Relaxed structures: Fm-3m CaTe(100) on Cmcm YBO3(100)

6 cells of CaTe(100) on 2 of YBO3(100), with [011] along [001]; the film is strained by −2.0% and −3.4% in the plane and +1.1% along its normal. The learned potential PET-MAD placed the film on the substrate, for up to three pairs of terminations. DFT then relaxed up to 6 Å on each side of the interface, with the rest of the substrate held and the rest of the film rigid, and the same atoms of each slab alone.

The interface (48 B, 36 Ca, 144 O, 36 Te and 48 Y atoms), relaxed in r2SCAN+rVV10:
312
Lattice="0 8.8158 0 -13.0382 0 0 0 0 53.76" pbc="T T F"
O -10.997 0.922 6.847
O -4.478 0.922 6.847
O -10.997 3.487 6.849
O -4.478 3.487 6.849
O -8.557 5.329 6.845
O -2.038 5.329 6.845
O -8.558 7.894 6.845
O -2.039 7.894 6.845
Y -6.52 0 7.176
Y 0 0 7.176
Y -13.036 4.41 7.176
Y -6.516 4.41 7.176
B -11.247 2.205 7.412
B -4.728 2.205 7.412
B -8.31 6.612 7.41
B -1.791 6.612 7.41
O -12.817 2.204 7.587
O -6.298 2.204 7.587
O -6.737 6.612 7.587
O -0.218 6.612 7.587
Y -9.779 0 8.641
Y -3.26 0 8.641
Y -9.778 4.408 8.644
Y -3.259 4.408 8.644
O -10.577 2.203 8.79
O -4.058 2.203 8.79
O -8.979 6.611 8.788
O -2.459 6.611 8.788
O -7.74 0.928 8.879
O -1.221 0.928 8.879
B -7.05 2.205 8.884
B -0.531 2.205 8.884
O -7.735 3.486 8.881
O -1.216 3.486 8.881
O -11.816 5.336 8.882
O -5.297 5.336 8.882
B -12.507 6.613 8.885
B -5.987 6.613 8.885
O -11.821 7.893 8.882
O -5.302 7.893 8.882
O -12.681 2.203 10.06
O -6.162 2.203 10.06
O -6.876 6.61 10.06
O -0.357 6.61 10.06
B -11.155 2.203 10.186
B -4.636 2.203 10.186
B -8.402 6.611 10.186
B -1.883 6.611 10.186
Y -6.52 0 10.806
Y 0 0 10.806
O -10.814 0.961 10.809
O -4.295 0.961 10.809
O -10.813 3.446 10.807
O -4.294 3.446 10.807
Y -6.519 4.407 10.806
Y 0 4.407 10.806
O -8.744 5.369 10.808
O -2.225 5.369 10.808
O -8.743 7.854 10.808
O -2.224 7.854 10.808
O -7.551 0.953 12.507
O -1.032 0.953 12.507
O -7.551 3.455 12.507
O -1.032 3.455 12.507
O -12.006 5.361 12.507
O -5.487 5.361 12.507
O -12.006 7.862 12.507
O -5.487 7.862 12.507
Y -9.779 0 12.564
Y -3.26 0 12.564
Y -9.779 4.408 12.564
Y -3.26 4.408 12.564
B -7.911 2.204 13.125
B -1.392 2.204 13.125
B -11.646 6.612 13.125
B -5.127 6.612 13.125
O -9.411 2.204 13.261
O -2.892 2.204 13.261
O -10.146 6.612 13.261
O -3.627 6.612 13.261
Y -6.519 0 14.491
Y 0 0 14.491
O -10.986 0.935 14.491
O -4.467 0.935 14.491
B -10.278 2.204 14.491
O -7.285 2.204 14.491
B -3.759 2.204 14.491
O -0.766 2.204 14.491
O -10.986 3.472 14.491
O -4.467 3.472 14.491
Y -6.519 4.408 14.491
Y 0 4.408 14.491
O -8.572 5.343 14.491
O -2.052 5.343 14.491
O -12.272 6.612 14.491
B -9.279 6.612 14.491
O -5.753 6.612 14.491
B -2.76 6.612 14.491
O -8.572 7.88 14.491
O -2.052 7.88 14.491
O -9.411 2.204 15.721
O -2.892 2.204 15.721
O -10.146 6.612 15.721
O -3.627 6.612 15.721
B -7.911 2.204 15.857
B -1.392 2.204 15.857
B -11.646 6.612 15.857
B -5.127 6.612 15.857
Y -9.779 0 16.418
Y -3.26 0 16.418
Y -9.779 4.408 16.418
Y -3.26 4.408 16.418
O -7.551 0.953 16.475
O -1.032 0.953 16.475
O -7.551 3.455 16.475
O -1.032 3.455 16.475
O -12.006 5.361 16.475
O -5.487 5.361 16.475
O -12.006 7.862 16.475
O -5.487 7.862 16.475
Y -6.519 0 18.218
Y 0 0 18.218
O -10.81 0.953 18.161
O -4.291 0.953 18.161
O -10.81 3.455 18.161
O -4.291 3.455 18.161
Y -6.519 4.408 18.218
Y 0 4.408 18.218
O -8.747 5.361 18.161
O -2.228 5.361 18.161
O -8.747 7.862 18.161
O -2.228 7.862 18.161
B -11.17 2.204 18.779
B -4.651 2.204 18.779
B -8.387 6.612 18.779
B -1.868 6.612 18.779
O -12.671 2.204 18.915
O -6.152 2.204 18.915
O -6.887 6.612 18.915
O -0.368 6.612 18.915
Y -9.779 0 20.145
Y -3.26 0 20.145
O -7.726 0.935 20.145
O -1.207 0.935 20.145
O -10.545 2.204 20.145
B -7.018 2.204 20.145
O -4.026 2.204 20.145
B -0.499 2.204 20.145
O -7.726 3.472 20.145
O -1.207 3.472 20.145
Y -9.779 4.408 20.145
Y -3.26 4.408 20.145
O -11.831 5.343 20.145
O -5.312 5.343 20.145
B -12.539 6.612 20.145
O -9.013 6.612 20.145
B -6.02 6.612 20.145
O -2.494 6.612 20.145
O -11.831 7.88 20.145
O -5.312 7.88 20.145
O -12.671 2.204 21.375
O -6.152 2.204 21.375
O -6.887 6.612 21.375
O -0.368 6.612 21.375
B -11.17 2.204 21.511
B -4.651 2.204 21.511
B -8.387 6.612 21.511
B -1.868 6.612 21.511
Y -6.519 0 22.072
Y 0 0 22.072
O -10.81 0.953 22.129
O -4.291 0.953 22.129
O -10.81 3.455 22.129
O -4.291 3.455 22.129
Y -6.519 4.408 22.072
Y 0 4.408 22.072
O -8.747 5.361 22.129
O -2.228 5.361 22.129
O -8.747 7.862 22.129
O -2.228 7.862 22.129
Y -9.747 0.008 23.85
O -1.085 0.955 23.758
O -1.086 3.452 23.758
Y -9.747 4.4 23.85
O -11.952 5.363 23.758
O -11.952 7.861 23.758
Y -3.291 8.808 23.85
O -7.534 0.958 23.867
O -7.534 3.45 23.868
Y -3.291 4.415 23.85
O -5.505 5.365 23.868
O -5.504 7.858 23.867
B -1.421 2.204 24.375
B -11.618 6.612 24.375
B -7.888 2.204 24.476
B -5.151 6.612 24.476
O -9.417 2.204 24.583
O -2.937 2.204 24.56
O -10.101 6.612 24.56
O -3.622 6.611 24.584
O -11.016 0.926 25.745
O -0.774 2.204 25.709
O -11.015 3.483 25.745
O -2.022 5.333 25.745
O -12.264 6.612 25.709
O -2.022 7.891 25.744
Y 0 0 25.807
O -4.469 0.934 25.848
B -10.324 2.204 25.753
B -3.773 2.204 25.794
O -4.469 3.474 25.847
Y 0 4.408 25.808
O -8.569 5.343 25.847
B -9.265 6.612 25.794
B -2.714 6.612 25.753
O -8.57 7.882 25.847
O -7.34 2.204 25.895
O -5.697 6.613 25.895
Y -6.519 0 26.068
Y -6.519 4.408 26.067
O -9.585 2.204 27.036
O -2.887 2.204 27.018
O -10.151 6.612 27.018
O -3.454 6.612 27.036
B -1.343 2.204 27.081
B -11.695 6.612 27.082
B -8.059 2.204 27.22
B -4.979 6.612 27.22
Y -3.135 0.006 27.596
Y -9.902 4.414 27.596
Y -3.135 4.402 27.596
Y -9.903 8.81 27.596
O -0.969 0.985 27.707
O -0.969 3.422 27.708
O -12.069 5.393 27.708
O -12.069 7.83 27.708
O -7.802 0.958 27.878
O -7.802 3.45 27.878
O -5.236 5.365 27.878
O -5.236 7.857 27.879
Ca -0.303 2.205 29.704
Ca -12.735 6.613 29.706
Ca -8.262 2.205 30.07
Ca -4.777 6.613 30.068
Te -10.717 0.146 30.551
Te -10.717 4.264 30.551
Te -2.321 4.554 30.551
Te -2.321 8.671 30.551
Te -6.519 0.001 31.043
Te -6.519 4.409 31.043
Ca -4.378 2.205 31.185
Ca -8.659 6.613 31.186
Te -0.06 2.205 33.807
Te -12.976 6.613 33.806
Ca -10.896 0.078 34.003
Te -8.69 2.205 34.032
Ca -10.896 4.332 34.003
Ca -2.141 4.486 34.003
Te -4.347 6.613 34.032
Ca -2.141 8.739 34.003
Ca -6.518 0.001 34.129
Te -4.28 2.205 34.144
Ca -6.518 4.409 34.129
Te -8.756 6.613 34.144
Te -10.864 0.001 37.234
Te -6.518 0.001 37.234
Te -2.172 0.001 37.234
Ca -8.691 2.205 37.234
Ca -4.345 2.205 37.234
Ca 0.001 2.205 37.234
Te -10.864 4.409 37.234
Te -6.518 4.409 37.234
Te -2.172 4.409 37.234
Ca -8.691 6.613 37.234
Ca -4.345 6.613 37.234
Ca 0.001 6.613 37.234
Ca -10.864 0.001 40.447
Ca -6.518 0.001 40.447
Ca -2.172 0.001 40.447
Te -8.691 2.205 40.447
Te -4.345 2.205 40.447
Te 0.001 2.205 40.447
Ca -10.864 4.409 40.447
Ca -6.518 4.409 40.447
Ca -2.172 4.409 40.447
Te -8.691 6.613 40.447
Te -4.345 6.613 40.447
Te 0.001 6.613 40.447
Te -10.862 0.002 43.621
Te -6.516 0.002 43.621
Te -2.17 0.002 43.621
Te -10.862 4.41 43.621
Te -6.516 4.41 43.621
Te -2.17 4.41 43.621
Ca -13.034 2.206 43.68
Ca -8.688 2.206 43.68
Ca -4.342 2.206 43.68
Ca -13.034 6.614 43.68
Ca -8.688 6.614 43.68
Ca -4.342 6.614 43.68
Ca -10.858 0 46.735
Ca -6.512 0 46.735
Ca -2.166 0 46.735
Ca -10.858 4.408 46.735
Ca -6.512 4.408 46.735
Ca -2.166 4.408 46.735
Te -13.031 2.204 46.919
Te -8.685 2.204 46.919
Te -4.339 2.204 46.919
Te -13.031 6.612 46.919
Te -8.685 6.612 46.919
Te -4.339 6.612 46.919

The strained slab of Fm-3m CaTe(100) alone (36 Ca and 36 Te atoms), relaxed in r2SCAN+rVV10:
72
Lattice="0 8.8158 0 -13.0382 0 0 0 0 30.24" pbc="T T F"
Te -10.858 0.001 7.042
Te -6.517 0.002 7.043
Te -2.169 0.001 7.041
Te -10.86 4.409 7.042
Te -6.516 4.408 7.042
Te -2.166 4.408 7.042
Ca -13.032 2.203 7.226
Ca -8.687 2.206 7.227
Ca -4.34 2.205 7.227
Ca -13.03 6.613 7.228
Ca -8.687 6.613 7.225
Ca -4.34 6.613 7.23
Ca -10.861 0.002 10.274
Ca -6.515 0 10.274
Ca -2.17 0.002 10.274
Te -13.035 2.206 10.339
Te -8.688 2.205 10.338
Te -4.343 2.206 10.338
Ca -10.862 4.41 10.274
Ca -6.515 4.409 10.275
Ca -2.17 4.41 10.274
Te -13.035 6.614 10.339
Te -8.689 6.613 10.339
Te -4.342 6.613 10.338
Te -10.862 0.002 13.514
Te -6.516 0.002 13.514
Te -2.17 0.002 13.514
Ca -13.035 2.206 13.514
Ca -8.688 2.206 13.514
Ca -4.343 2.206 13.514
Te -10.862 4.41 13.514
Te -6.516 4.41 13.514
Te -2.17 4.41 13.514
Ca -13.035 6.614 13.514
Ca -8.688 6.614 13.514
Ca -4.343 6.614 13.514
Ca -10.862 0.002 16.727
Ca -6.516 0.002 16.727
Ca -2.17 0.002 16.727
Te -13.035 2.206 16.727
Te -8.688 2.206 16.727
Te -4.343 2.206 16.727
Ca -10.862 4.41 16.727
Ca -6.516 4.41 16.727
Ca -2.17 4.41 16.727
Te -13.035 6.614 16.727
Te -8.688 6.614 16.727
Te -4.343 6.614 16.727
Te -10.86 0.003 19.901
Te -6.514 0.003 19.901
Te -2.168 0.003 19.901
Te -10.86 4.411 19.901
Te -6.514 4.411 19.901
Te -2.168 4.411 19.901
Ca -13.032 2.207 19.96
Ca -8.686 2.207 19.96
Ca -4.34 2.207 19.96
Ca -13.032 6.615 19.96
Ca -8.686 6.615 19.96
Ca -4.34 6.615 19.96
Ca -10.856 0.001 23.015
Ca -6.51 0.001 23.015
Ca -2.164 0.001 23.015
Ca -10.856 4.409 23.015
Ca -6.51 4.409 23.015
Ca -2.164 4.409 23.015
Te -13.029 2.206 23.199
Te -8.683 2.206 23.199
Te -4.337 2.206 23.199
Te -13.029 6.613 23.199
Te -8.683 6.613 23.199
Te -4.337 6.613 23.199
